Relaxed point defects in Pb8LiRb7O12 (P1)

Each is one defect in a periodic cell, named by the atoms that it adds and removes. Nearby atoms may have rearranged, and its site needn't be the most stable one. Unless it was free, the lattice is the bulk crystal's, which may come from another functional.

One Pb vacancy (Li3O36Pb23Rb21, net moment 0.9 μB), relaxed in r2SCAN:
83
Lattice="8.6789 -0.003 8.8026 17.3765 -8.8456 8.8025 17.2105 8.7949 -0.008" pbc="T T T"
O 14.874 4.401 2.11
O 17.25 6.483 2.075
O 2.397 -0.01 2.234
Pb 10.801 2.171 2.154
Pb 15.118 6.596 2.211
Pb 19.403 6.705 2.168
O 8.625 2.087 2.352
Rb 17.172 4.539 4.204
Rb 8.823 -0.123 4.28
O 19.48 6.326 4.341
O 10.933 -2.442 4.404
O 6.476 -1.963 4.381
Rb 12.956 -0.094 4.602
Rb 21.708 4.538 4.55
O 10.782 0.016 6.442
O 19.399 -0.028 6.441
O 13.088 2.249 6.45
Pb 23.717 6.621 6.54
O 15.437 -4.432 6.639
Pb 15.199 -2.258 6.633
Pb 19.509 -2.181 6.553
Pb 10.883 -2.111 6.571
Pb 19.421 2.104 6.632
Pb 27.993 2.12 6.601
Pb 15.239 2.276 6.627
Pb 23.788 2.266 6.62
O 15.429 4.446 6.623
O 23.96 4.439 6.641
Pb 10.87 2.175 6.671
O 21.608 2.236 6.671
O 21.556 6.605 6.846
O 13.038 -2.233 6.899
O 21.677 -2.239 6.865
Rb 21.492 0.072 8.649
Rb 30.037 0.084 8.634
Rb 21.694 4.35 8.624
O 19.609 -6.435 8.747
Rb 21.772 -4.571 8.675
Rb 13.101 -4.513 8.699
Rb 12.83 0.229 8.736
O 15.513 2.016 8.804
O 24.148 1.96 8.768
O 27.709 2.11 8.786
O 19.068 2.18 8.793
Rb 25.879 -4.324 8.931
O 32.142 2.048 8.85
Rb 25.806 4.473 8.886
Rb 17.396 -4.619 9.01
Li 25.948 1.427 9.229
Li 17.318 1.476 9.244
Li 18.846 -7.383 10.214
O 17.409 -2.323 10.932
O 26.024 -2.273 10.942
Pb 28.096 2.141 10.948
Pb 23.749 2.239 10.915
Pb 23.839 -6.574 10.956
O 23.675 -4.414 10.983
Pb 15.266 -2.237 11.024
Pb 19.554 -2.101 11.048
Pb 28.172 -2.122 11.041
Pb 32.488 2.244 10.953
O 32.12 4.399 11.018
Pb 23.877 -2.224 11.083
O 25.914 2.061 11.134
O 28.45 0.038 11.185
O 19.824 0.063 11.159
O 34.568 2.255 11.157
Rb 34.805 -0.058 12.88
Rb 17.318 -4.312 13.035
Rb 25.917 -4.312 13.081
Rb 26.122 -0.167 13.063
O 28.241 -2.474 13.19
O 32.452 -2.065 13.182
Rb 38.787 -0.079 13.233
O 23.853 -2.057 13.257
Rb 21.834 -4.271 13.378
Rb 30.484 -4.31 13.367
Rb 30.257 -0.134 13.381
O 36.656 -0.008 15.135
O 21.631 -6.523 15.247
Pb 36.776 -2.15 15.28
Pb 32.519 -2.233 15.354
Pb 23.799 -6.585 15.526
